Relaxed surfaces of TaMo2Be2 (P4/mbm)

Miller indices refer to the conventional cell with roughly a = 6.3 Å, c = 3.3 Å. A slab's termination, or an adsorbate's site, needn't be the most stable one. Unless it was free, the lattice is the bulk crystal's, which may come from another functional.

A (110) slab (12 Be, 12 Mo and 6 Ta atoms), relaxed in r2SCAN with the first 10 atoms held:
30
Lattice="3.2478 0 0 0 8.9111 0 0 0 27.7153" pbc="T T F"
Mo 1.624 2.228 11.906
Ta 0 0 12.558
Ta 0 4.456 12.558
Mo 1.624 6.683 13.21
Be 0 2.228 13.761
Mo 1.624 0.652 14.785
Mo 1.624 3.804 14.785
Be 0 5.659 14.785
Be 0 7.708 14.785
Be 0 2.228 15.81
Mo 1.624 6.683 7.662
Ta 0 4.503 8.094
Ta 0 8.864 8.094
Mo 1.624 2.228 8.812
Be 0 6.683 9.368
Be 0 1.189 10.311
Be 0 3.266 10.311
Mo 1.624 5.112 10.323
Mo 1.624 8.254 10.323
Be 0 6.683 11.387
Mo 1.624 6.683 16.331
Ta 0 4.459 17.008
Ta 0 8.907 17.008
Mo 1.624 2.228 17.754
Be 0 6.683 18.12
Mo 1.624 5.177 19.08
Mo 1.624 8.19 19.08
Be 0 1.131 19.262
Be 0 3.325 19.262
Be 0 6.683 20.157

A (100) slab (8 Be, 8 Mo and 4 Ta atoms), relaxed in r2SCAN:
20
Lattice="3.2478 0 0 0 6.3011 0 0 0 26.5801" pbc="T T F"
Mo 1.624 4.367 7.659
Be 0 2.55 7.828
Ta 0 6.249 8.525
Be 0 3.886 9.364
Mo 1.624 2.018 9.648
Mo 1.624 5.164 10.615
Be 0 0.687 10.959
Ta 0 3.112 11.724
Be 0 5.543 12.439
Mo 1.624 1.078 12.816
Mo 1.624 4.229 13.764
Be 0 2.393 14.141
Ta 0 6.262 14.856
Be 0 3.837 15.621
Mo 1.624 2.014 15.965
Mo 1.624 5.169 16.932
Be 0 0.736 17.216
Ta 0 3.099 18.055
Be 0 5.7 18.752
Mo 1.624 1.216 18.921

A (210) slab (32 Be, 32 Mo and 16 Ta atoms), relaxed in r2SCAN:
80
Lattice="3.2478 0 0 0 28.1793 0 0 0 26.1717" pbc="T T F"
Ta 0 27 7.664
Be 0 6.415 7.837
Be 0 20.624 7.784
Be 0 10.023 7.937
Be 0 24.215 7.884
Mo 1.624 8.243 8.51
Mo 1.624 22.427 8.487
Mo 1.624 14.831 8.839
Ta 0 16.931 8.811
Mo 1.624 0.495 8.915
Ta 0 2.854 8.862
Mo 1.624 19.179 9.002
Mo 1.624 5.017 9.103
Mo 1.624 25.53 9.282
Mo 1.624 11.235 9.379
Be 0 13.152 9.743
Be 0 23.643 9.846
Be 0 9.456 9.874
Be 0 27.223 10.042
Ta 0 21.13 10.24
Ta 0 6.975 10.297
Be 0 15.114 10.553
Be 0 1.012 10.654
Be 0 18.627 10.69
Be 0 4.49 10.792
Mo 1.624 2.721 11.234
Mo 1.624 16.844 11.153
Mo 1.624 8.924 11.59
Ta 0 11.291 11.566
Mo 1.624 23.057 11.584
Mo 1.624 13.643 11.68
Ta 0 25.356 11.689
Mo 1.624 27.683 11.8
Mo 1.624 5.672 12.243
Mo 1.624 19.801 12.156
Be 0 18.004 12.635
Be 0 3.882 12.742
Be 0 21.571 12.742
Be 0 7.448 12.791
Ta 0 15.506 13.033
Ta 0 1.401 13.139
Be 0 9.46 13.38
Be 0 13.025 13.429
Be 0 23.516 13.429
Be 0 27.083 13.537
Mo 1.624 11.235 13.929
Mo 1.624 25.286 14.016
Mo 1.624 17.404 14.372
Mo 1.624 3.265 14.491
Ta 0 19.731 14.483
Ta 0 5.617 14.606
Mo 1.624 7.983 14.581
Mo 1.624 22.029 14.588
Mo 1.624 14.186 14.937
Mo 1.624 0.064 15.018
Be 0 12.417 15.379
Be 0 15.896 15.518
Be 0 26.46 15.481
Be 0 1.794 15.619
Ta 0 9.932 15.875
Ta 0 23.957 15.931
Be 0 17.864 16.13
Be 0 7.452 16.298
Be 0 21.444 16.325
Be 0 3.756 16.428
Mo 1.624 5.672 16.793
Mo 1.624 19.557 16.89
Mo 1.624 11.89 17.069
Mo 1.624 25.908 17.17
Mo 1.624 2.076 17.333
Ta 0 14.053 17.31
Mo 1.624 16.413 17.256
Ta 0 28.155 17.361
Mo 1.624 8.665 17.662
Mo 1.624 22.66 17.685
Be 0 6.885 18.235
Be 0 10.492 18.335
Be 0 20.872 18.288
Be 0 24.463 18.388
Ta 0 18.087 18.508

A (201) slab (20 Be, 20 Mo and 10 Ta atoms), relaxed in r2SCAN:
50
Lattice="6.3011 0 0 0 9.0497 0 0 0 24.9853" pbc="T T F"
Be 5.606 0.712 7.412
Be 3.846 5.237 7.412
Mo 4.32 2.691 7.76
Mo 5.132 7.216 7.76
Ta 3.187 0.148 7.976
Ta 6.265 4.673 7.976
Mo 1.096 2.052 8.402
Be 2.411 4.135 8.422
Mo 2.055 6.577 8.402
Be 0.739 8.659 8.422
Be 5.59 2.997 9.738
Be 3.862 7.521 9.738
Mo 5.215 0.531 9.899
Mo 4.237 5.056 9.899
Ta 3.158 2.466 10.2
Ta 6.294 6.991 10.2
Mo 1.119 4.43 10.541
Mo 2.031 8.955 10.541
Be 0.735 1.981 10.782
Be 2.415 6.506 10.782
Be 3.873 0.786 11.971
Be 5.578 5.311 11.971
Mo 5.192 2.86 12.154
Mo 4.259 7.385 12.154
Ta 0 0.275 12.493
Ta 3.151 4.8 12.493
Mo 2.042 2.215 12.831
Mo 1.109 6.739 12.831
Be 0.723 4.289 13.015
Be 2.428 8.813 13.015
Be 3.886 3.094 14.203
Be 5.566 7.619 14.203
Mo 4.27 0.645 14.444
Mo 5.182 5.17 14.444
Ta 0.007 2.609 14.785
Ta 3.143 7.134 14.785
Mo 1.086 0.019 15.086
Mo 2.064 4.544 15.086
Be 2.439 2.078 15.247
Be 0.712 6.603 15.247
Be 5.562 0.94 16.563
Mo 4.246 3.023 16.583
Be 3.89 5.465 16.563
Mo 5.205 7.548 16.583
Ta 3.114 0.402 17.01
Ta 0.036 4.926 17.01
Mo 1.169 2.384 17.226
Mo 1.981 6.909 17.226
Be 2.455 4.363 17.573
Be 0.695 8.887 17.573

A (310) slab (24 Be, 24 Mo and 12 Ta atoms), relaxed in r2SCAN:
60
Lattice="3.2478 0 0 0 19.9258 0 0 0 25.9392" pbc="T T F"
Be 0 17.651 7.485
Be 0 6.623 7.836
Mo 1.624 11.872 7.828
Mo 1.624 8.452 7.879
Be 0 1.217 7.982
Ta 0 3.941 8.059
Ta 0 13.95 8.056
Mo 1.624 19.339 8.39
Be 0 10.166 8.515
Mo 1.624 16.103 8.548
Mo 1.624 5.638 9.385
Mo 1.624 2.41 9.525
Be 0 11.957 9.568
Be 0 0.473 9.879
Ta 0 8.053 9.921
Ta 0 17.867 9.996
Be 0 15.344 10.157
Be 0 4.047 10.444
Mo 1.624 13.544 10.394
Mo 1.624 10.342 10.458
Be 0 5.918 11.311
Mo 1.624 19.615 11.538
Mo 1.624 16.325 11.749
Ta 0 1.972 11.894
Be 0 14.486 12.014
Be 0 9.438 12.07
Ta 0 11.968 12.083
Mo 1.624 7.572 12.22
Mo 1.624 4.261 12.276
Be 0 18.003 12.527
Be 0 19.856 13.412
Mo 1.624 10.361 13.719
Mo 1.624 13.672 13.664
Be 0 3.447 13.926
Ta 0 5.965 13.856
Be 0 8.496 13.87
Ta 0 15.961 14.045
Mo 1.624 1.608 14.19
Mo 1.624 18.244 14.401
Be 0 12.015 14.628
Mo 1.624 4.39 15.545
Mo 1.624 7.591 15.481
Be 0 13.887 15.495
Be 0 2.589 15.782
Ta 0 0.066 15.944
Ta 0 9.88 16.018
Be 0 17.46 16.06
Be 0 5.976 16.371
Mo 1.624 15.523 16.414
Mo 1.624 12.295 16.554
Mo 1.624 1.831 17.391
Be 0 7.767 17.424
Mo 1.624 18.52 17.549
Ta 0 3.983 17.883
Ta 0 13.992 17.88
Be 0 16.716 17.957
Mo 1.624 6.062 18.112
Mo 1.624 9.481 18.06
Be 0 11.31 18.103
Be 0 0.282 18.454

A (001) slab (16 Be, 16 Mo and 8 Ta atoms), relaxed in r2SCAN with the first 20 atoms held:
40
Lattice="6.3011 0 0 0 6.3011 0 0 0 26.2673" pbc="T T F"
Ta 0 0 10.698
Be 3.875 0.724 10.698
Be 0.724 2.426 10.698
Ta 3.151 3.151 10.698
Be 5.577 3.875 10.698
Be 2.426 5.577 10.698
Mo 2.036 1.114 12.322
Mo 5.187 2.036 12.322
Mo 1.114 4.265 12.322
Mo 4.265 5.187 12.322
Ta 0 0 13.946
Be 3.875 0.724 13.946
Be 0.724 2.426 13.946
Ta 3.151 3.151 13.946
Be 5.577 3.875 13.946
Be 2.426 5.577 13.946
Mo 2.036 1.114 15.57
Mo 5.187 2.036 15.57
Mo 1.114 4.265 15.57
Mo 4.265 5.187 15.57
Be 3.872 0.721 7.542
Be 0.721 2.429 7.542
Be 5.58 3.872 7.542
Be 2.429 5.58 7.542
Ta 0 0 7.607
Ta 3.151 3.151 7.607
Mo 2.029 1.121 9.031
Mo 5.18 2.029 9.031
Mo 1.121 4.272 9.031
Mo 4.272 5.18 9.031
Ta 0 0 17.242
Be 3.878 0.727 17.157
Be 0.727 2.423 17.157
Ta 3.151 3.151 17.242
Be 5.574 3.878 17.157
Be 2.423 5.574 17.157
Mo 2.058 1.092 18.683
Mo 5.209 2.058 18.683
Mo 1.092 4.243 18.683
Mo 4.243 5.209 18.683

A (211) slab (40 Be, 40 Mo and 20 Ta atoms), relaxed in r2SCAN:
100
Lattice="9.0497 0 0 -4.3873 13.3892 0 0 0 25.5423" pbc="T T F"
Ta 0.198 0.061 7.701
Be 6.326 6.212 8.116
Be -0.39 12.913 8.09
Be 2.892 2.861 8.209
Be 5.252 9.569 8.21
Mo -0.405 5.697 8.323
Mo 1.995 12.453 8.276
Ta 6.862 3.76 8.53
Ta 0.165 10.417 8.537
Mo 4.303 4.844 8.582
Mo -2.454 11.576 8.588
Mo 0.358 2.571 8.724
Be 1.837 4.638 8.701
Mo 2.659 9.281 8.692
Be 4.111 11.28 8.658
Be 7.345 1.238 8.789
Be 0.64 7.889 8.784
Mo 4.928 1.692 8.989
Mo -1.801 8.374 8.964
Ta 2.361 0.794 9.528
Ta 4.648 7.484 9.552
Mo 4.438 13.21 10.246
Mo 2.087 6.533 10.262
Be -0.367 6.952 10.344
Be 6.365 0.263 10.351
Be 5.211 3.64 10.425
Be -1.533 10.333 10.411
Ta 0.141 4.485 10.615
Mo 6.598 5.669 10.568
Ta 2.46 11.183 10.611
Mo -0.099 12.358 10.56
Mo 2.756 3.352 10.689
Mo 5.056 10.054 10.688
Be 4.167 5.373 10.895
Be -2.535 12.078 10.915
Be 0.686 2.022 11.012
Mo 7.273 2.454 11.013
Be 2.979 8.734 10.987
Mo 0.52 9.153 11.016
Ta 4.663 1.536 11.714
Ta -2.07 8.224 11.693
Mo 2.083 0.596 12.409
Mo 4.402 7.287 12.388
Be 1.962 7.707 12.44
Be 8.693 1.023 12.46
Be 7.499 4.396 12.512
Be 0.778 11.094 12.521
Mo -0.114 6.413 12.706
Mo 2.221 13.108 12.715
Mo 5.052 4.101 12.836
Ta 2.469 5.257 12.771
Mo -1.671 10.796 12.827
Ta 4.8 11.952 12.771
Be 6.488 6.118 13.031
Be -0.228 12.809 13.021
Be 2.976 2.807 13.102
Be 5.294 9.491 13.082
Mo 2.854 9.918 13.133
Mo 0.535 3.227 13.155
Ta 7.007 2.29 13.849
Ta 0.274 8.977 13.828
Mo 4.418 1.361 14.526
Mo -2.336 8.06 14.53
Be 4.252 8.492 14.53
Be 1.959 1.78 14.555
Be 0.77 5.141 14.648
Be 3.085 11.825 14.627
Mo -0.119 0.46 14.855
Ta 4.797 6.029 14.928
Mo 2.182 7.162 14.854
Ta -1.91 12.721 14.931
Mo 7.389 4.845 14.974
Mo 0.65 11.545 14.983
Be 6.471 0.181 15.132
Be -0.273 6.874 15.117
Be 5.305 3.562 15.198
Be -1.427 10.251 15.191
Mo 2.851 3.981 15.281
Mo 5.162 10.694 15.296
Ta 0.289 3.03 15.991
Ta 2.577 9.72 16.014
Mo 6.739 2.14 16.578
Mo 0.01 8.822 16.553
Be 4.297 2.625 16.759
Be 3.1 5.876 16.841
Mo 4.58 7.943 16.818
Be -2.408 9.275 16.754
Mo 2.279 1.233 16.85
Be -3.561 12.624 16.884
Ta 4.773 0.097 17.005
Mo 0.635 5.67 16.961
Ta -1.925 6.754 17.012
Mo 3.004 12.327 16.954
Mo 5.343 4.817 17.219
Be 8.735 0.945 17.332
Be 2.045 7.653 17.333
Mo -1.445 11.45 17.267
Be -1.389 4.302 17.426
Be 0.94 10.99 17.452
Ta 4.74 10.453 17.842

A (111) slab (32 Be, 32 Mo and 16 Ta atoms), relaxed in r2SCAN:
80
Lattice="8.9111 0 0 0 11.0273 0 0 0 25.3982" pbc="T T F"
Be 1.15 9.502 7.511
Be 3.305 9.502 7.511
Mo 2.228 0.533 7.97
Be 2.228 3.003 8.033
Mo 6.683 5.904 8.045
Be 6.683 8.43 7.968
Ta 0 1.932 8.782
Ta 4.455 1.932 8.782
Mo 0.523 4.611 8.845
Mo 3.933 4.611 8.845
Ta 4.512 7.432 8.795
Ta 8.855 7.432 8.795
Mo 5.139 10.148 8.865
Mo 8.227 10.148 8.865
Be 2.228 6.39 9.323
Be 6.683 0.961 9.44
Mo 6.683 3.461 9.707
Mo 2.228 8.896 9.678
Be 1.192 0.115 10.073
Be 3.264 0.115 10.073
Be 5.661 5.665 10.149
Be 7.705 5.665 10.149
Mo 2.228 2.325 10.466
Mo 6.683 7.891 10.45
Be 2.228 4.771 10.627
Be 6.683 10.334 10.72
Mo 5.094 1.09 11.382
Mo 8.272 1.09 11.382
Ta 4.463 3.829 11.377
Ta 8.903 3.829 11.377
Mo 0.677 6.584 11.367
Mo 3.779 6.584 11.367
Ta 0.01 9.345 11.384
Ta 4.446 9.345 11.384
Be 6.683 2.854 12.098
Be 2.228 8.374 12.099
Mo 2.228 10.838 12.305
Mo 6.683 5.308 12.35
Be 1.197 2.036 12.712
Be 3.258 2.036 12.712
Be 5.653 7.53 12.686
Be 7.714 7.53 12.686
Mo 2.228 4.258 13.048
Mo 6.683 9.755 13.094
Be 6.683 1.192 13.299
Be 2.228 6.711 13.3
Ta 4.466 0.221 14.014
Ta 8.901 0.221 14.014
Mo 5.132 2.982 14.031
Mo 8.234 2.982 14.031
Ta 0.008 5.736 14.021
Ta 4.448 5.736 14.021
Mo 0.639 8.476 14.016
Mo 3.817 8.476 14.016
Be 2.228 10.258 14.679
Be 6.683 4.795 14.772
Mo 2.228 1.675 14.948
Mo 6.683 7.241 14.932
Be 1.206 3.901 15.249
Be 3.25 3.901 15.249
Be 5.647 9.45 15.326
Be 7.719 9.45 15.326
Mo 6.683 0.669 15.72
Mo 2.228 6.105 15.691
Be 2.228 8.605 15.958
Be 6.683 3.176 16.075
Mo 0.684 10.445 16.533
Mo 3.772 10.445 16.533
Ta 0.056 2.134 16.603
Ta 4.399 2.134 16.603
Mo 4.978 4.954 16.553
Mo 8.388 4.954 16.553
Ta 0 7.634 16.616
Ta 4.456 7.634 16.616
Be 2.228 1.136 17.43
Mo 2.228 3.662 17.354
Be 6.683 6.562 17.365
Mo 6.683 9.033 17.429
Be 5.606 0.063 17.887
Be 7.761 0.063 17.887

A (221) slab (24 Be, 24 Mo and 12 Ta atoms), relaxed in r2SCAN with the first 24 atoms held:
60
Lattice="8.9111 0 0 4.4555 7.8769 0 0 0 25.4589" pbc="T T F"
Mo 0.652 0.237 10.587
Mo 3.804 0.237 10.587
Be 2.228 2.156 10.66
Mo 6.683 3.807 11.124
Be 5.659 1.576 11.505
Be 7.708 1.576 11.505
Ta 4.456 5.515 11.505
Ta 8.911 5.515 11.505
Mo 11.139 7.223 11.886
Be 2.228 0.997 12.35
Mo 3.804 2.915 12.424
Mo 9.563 2.915 12.424
Be 11.139 4.834 12.497
Mo 6.683 6.485 12.961
Ta 4.456 0.316 13.342
Ta 8.911 0.316 13.342
Be 5.659 4.254 13.342
Be 7.708 4.254 13.342
Mo 6.683 2.024 13.723
Be 2.228 3.675 14.187
Mo 3.804 5.594 14.261
Mo 9.563 5.594 14.261
Be 11.139 7.512 14.335
Mo 2.228 1.286 14.798
Be 3.283 4.12 7.74
Be 10.083 4.12 7.74
Mo 11.139 6.301 7.693
Ta 4.523 0.191 7.983
Ta 8.843 0.191 7.983
Mo 2.228 1.837 8.329
Be 6.683 3.562 8.576
Be 6.683 7.323 8.747
Mo 5.041 5.473 8.816
Mo 8.325 5.473 8.816
Mo 6.683 1.08 9.373
Ta 4.446 2.842 9.574
Ta 8.921 2.842 9.574
Be 10.102 6.79 9.748
Be 12.175 6.79 9.748
Mo 11.139 4.586 10.019
Be 6.683 6.189 10.496
Ta 4.432 3.002 15.208
Ta 8.934 3.002 15.208
Be 5.659 6.906 15.156
Be 7.708 6.906 15.156
Mo 6.683 4.708 15.572
Mo 5.031 0.425 16.042
Mo 8.336 0.425 16.042
Be 6.683 2.261 16.033
Be 11.139 6.463 16.145
Mo 11.139 4.023 16.539
Ta 4.456 5.651 16.989
Ta 8.911 5.651 16.989
Be 1.179 1.759 17.102
Be 3.277 1.759 17.102
Mo 6.683 7.423 17.228
Be 6.683 0.942 17.7
Mo 5.411 3.131 17.774
Mo 7.955 3.131 17.774
Be 6.683 5.162 18.077

A (101) slab (16 Be, 16 Mo and 8 Ta atoms), relaxed in r2SCAN:
40
Lattice="6.3011 0 0 0 7.0889 0 0 0 26.0251" pbc="T T F"
Be 3.832 2.45 7.745
Mo 1.1 5.614 7.691
Ta 6.294 1.522 8.085
Be 2.437 0.876 8.227
Mo 5.39 4.081 8.544
Mo 1.926 3.262 8.917
Be 5.581 6.414 9.06
Ta 3.124 5.782 9.369
Mo 4.276 1.235 9.887
Be 0.739 5.175 9.913
Mo 1.107 0.449 10.305
Be 3.878 3.615 10.447
Ta 6.288 2.984 10.886
Be 2.422 2.337 11.169
Mo 5.142 5.536 11.374
Mo 2.074 4.688 11.799
Be 5.569 0.822 11.952
Ta 3.148 0.177 12.272
Be 0.722 6.6 12.595
Mo 4.261 2.743 12.793
Mo 1.11 1.897 13.232
Be 3.872 5.128 13.43
Ta 6.298 4.463 13.753
Be 2.418 3.818 14.073
Mo 5.224 7.04 14.226
Mo 1.992 6.192 14.651
Be 5.572 2.303 14.856
Ta 3.137 1.656 15.139
Be 0.727 1.024 15.578
Mo 4.257 4.191 15.72
Mo 1.125 3.405 16.138
Be 3.889 6.554 16.112
Ta 6.274 5.946 16.656
Be 2.431 5.314 16.965
Mo 5.077 1.377 17.108
Mo 2.239 0.559 17.481
Be 5.588 3.763 17.798
Ta 3.143 3.117 17.94
Be 0.682 2.189 18.28
Mo 4.25 6.115 18.334

A (301) slab (24 Be, 24 Mo and 12 Ta atoms), relaxed in r2SCAN:
60
Lattice="6.3011 0 0 0 11.6034 0 0 0 25.8168" pbc="T T F"
Be 5.543 10.786 7.687
Mo 1.284 0.271 8.183
Mo 5.101 7.978 8.249
Ta 3.16 9.887 8.203
Be 3.817 5.942 8.261
Be 0.71 9.53 8.614
Ta 6.234 5.499 8.942
Mo 2.051 7.441 9.002
Be 5.616 1.317 9.069
Mo 4.407 3.499 9.105
Be 2.393 4.998 9.433
Ta 3.169 1.035 9.754
Mo 1.026 2.956 9.83
Mo 5.185 10.626 10.009
Be 3.862 8.58 10.162
Be 0.753 0.613 10.446
Mo 4.213 6.208 10.738
Ta 6.293 8.177 10.676
Mo 2.051 10.159 10.657
Be 5.589 4.195 11.017
Be 2.402 7.807 11.351
Ta 3.145 3.722 11.526
Mo 1.126 5.722 11.484
Mo 5.228 1.794 11.599
Be 3.854 11.355 11.893
Be 0.737 3.369 12.237
Mo 2.026 1.289 12.406
Mo 4.249 8.942 12.526
Ta 0 10.925 12.487
Be 5.575 6.857 12.712
Be 2.424 10.523 13.104
Ta 3.151 6.455 13.33
Mo 1.099 8.438 13.291
Mo 5.176 4.487 13.41
Be 3.887 2.407 13.58
Be 0.703 6.025 13.924
Mo 2.077 3.982 14.218
Mo 4.276 0.055 14.333
Ta 6.296 2.054 14.291
Be 5.553 9.572 14.466
Be 2.439 1.582 14.799
Ta 3.143 9.203 15.141
Mo 1.063 11.172 15.079
Mo 5.201 7.22 15.16
Be 3.904 5.163 15.371
Be 0.711 8.8 15.655
Mo 2.035 6.754 15.808
Mo 4.177 2.821 15.987
Ta 0.019 4.741 16.062
Be 5.544 0.778 16.384
Mo 1.256 2.277 16.711
Be 2.466 4.459 16.748
Mo 5.202 9.939 16.815
Ta 3.083 0.277 16.875
Be 3.86 7.849 17.202
Mo 4.435 5.505 17.634
Ta 0.009 7.493 17.614
Mo 1.95 9.401 17.568
Be 0.666 11.437 17.556
Be 2.392 6.594 18.13

A (221) slab (48 Be, 48 Mo and 24 Ta atoms), relaxed in r2SCAN:
120
Lattice="8.9111 0 0 0 15.7537 0 0 0 26.0703" pbc="T T F"
Be 6.683 13.784 7.391
Mo 5.404 0.035 7.724
Mo 7.962 0.035 7.724
Be 6.683 2.193 7.773
Mo 6.683 11.553 8.221
Mo 2.228 3.581 8.321
Be 5.632 9.362 8.333
Be 7.735 9.362 8.333
Be 1.179 1.383 8.362
Be 3.276 1.383 8.362
Ta 0.006 13.274 8.473
Ta 4.45 13.274 8.473
Ta 0.087 5.387 8.582
Ta 4.369 5.387 8.582
Mo 6.683 7.033 8.904
Mo 2.228 14.9 8.958
Be 6.683 4.561 9.213
Be 2.228 8.741 9.155
Mo 5.012 2.744 9.409
Mo 8.355 2.744 9.409
Mo 0.61 10.658 9.418
Mo 3.845 10.658 9.418
Be 2.228 12.524 9.405
Be 6.683 0.915 9.475
Mo 6.683 14.22 9.915
Mo 2.228 6.269 9.959
Ta 4.477 8.047 10.148
Ta 8.889 8.047 10.148
Ta 0.025 0.156 10.281
Ta 4.431 0.156 10.281
Be 5.647 12.019 10.307
Be 7.72 12.019 10.307
Be 1.196 4.111 10.373
Be 3.26 4.111 10.373
Mo 6.683 9.784 10.618
Mo 2.228 1.897 10.659
Be 6.683 3.481 11.066
Mo 5.135 5.427 11.139
Mo 8.231 5.427 11.139
Be 2.228 11.395 11.115
Be 6.683 7.383 11.249
Mo 0.66 13.325 11.208
Mo 3.795 13.325 11.208
Be 2.228 15.249 11.336
Mo 2.228 9.004 11.686
Mo 6.683 1.121 11.809
Ta 4.459 2.822 12.144
Ta 8.908 2.822 12.144
Be 1.179 6.789 12.074
Be 3.276 6.789 12.074
Ta 0.004 10.707 12.088
Ta 4.452 10.707 12.088
Be 5.655 14.662 12.15
Be 7.712 14.662 12.15
Mo 2.228 4.545 12.534
Mo 6.683 12.433 12.503
Be 6.683 6.213 12.938
Mo 5.11 8.118 12.999
Mo 8.257 8.118 12.999
Be 2.228 14.067 12.995
Mo 0.654 0.232 13.072
Mo 3.801 0.232 13.072
Be 2.228 2.138 13.132
Be 6.683 10.038 13.075
Mo 6.683 3.806 13.537
Mo 2.228 11.672 13.567
Ta 0.003 5.529 13.927
Ta 4.452 5.529 13.927
Be 1.199 9.442 13.92
Be 3.256 9.442 13.92
Be 5.635 1.562 13.997
Be 7.732 1.562 13.997
Ta 4.459 13.398 13.983
Ta 8.907 13.398 13.983
Mo 2.228 7.229 14.261
Mo 6.683 15.101 14.385
Be 6.683 8.855 14.735
Be 2.228 0.968 14.821
Mo 0.68 2.924 14.932
Mo 3.776 2.924 14.932
Mo 5.116 10.779 14.862
Mo 8.251 10.779 14.862
Be 2.228 4.87 15.005
Be 6.683 12.71 14.955
Mo 6.683 6.453 15.411
Mo 2.228 14.32 15.452
Be 5.651 4.24 15.697
Be 7.716 4.24 15.697
Ta 4.48 8.195 15.789
Ta 8.887 8.195 15.789
Be 1.191 12.086 15.763
Be 3.265 12.086 15.763
Ta 0.022 0.304 15.923
Ta 4.434 0.304 15.923
Mo 6.683 2.082 16.111
Mo 2.228 9.885 16.155
Be 2.228 7.436 16.596
Mo 0.556 5.607 16.661
Mo 3.9 5.607 16.661
Be 6.683 11.581 16.666
Mo 5.066 13.447 16.652
Mo 8.301 13.447 16.652
Be 2.228 3.79 16.858
Be 6.683 15.363 16.915
Mo 6.683 9.204 17.112
Mo 2.228 1.318 17.167
Ta 4.542 2.964 17.488
Ta 8.825 2.964 17.488
Ta 4.462 10.831 17.598
Ta 8.905 10.831 17.598
Mo 6.683 4.77 17.749
Be 5.635 6.968 17.708
Be 7.732 6.968 17.708
Be 1.176 14.743 17.737
Be 3.28 14.743 17.737
Mo 2.228 12.551 17.849
Be 2.228 6.158 18.297
Mo 0.949 8.316 18.346
Mo 3.507 8.316 18.346
Be 2.228 10.32 18.679
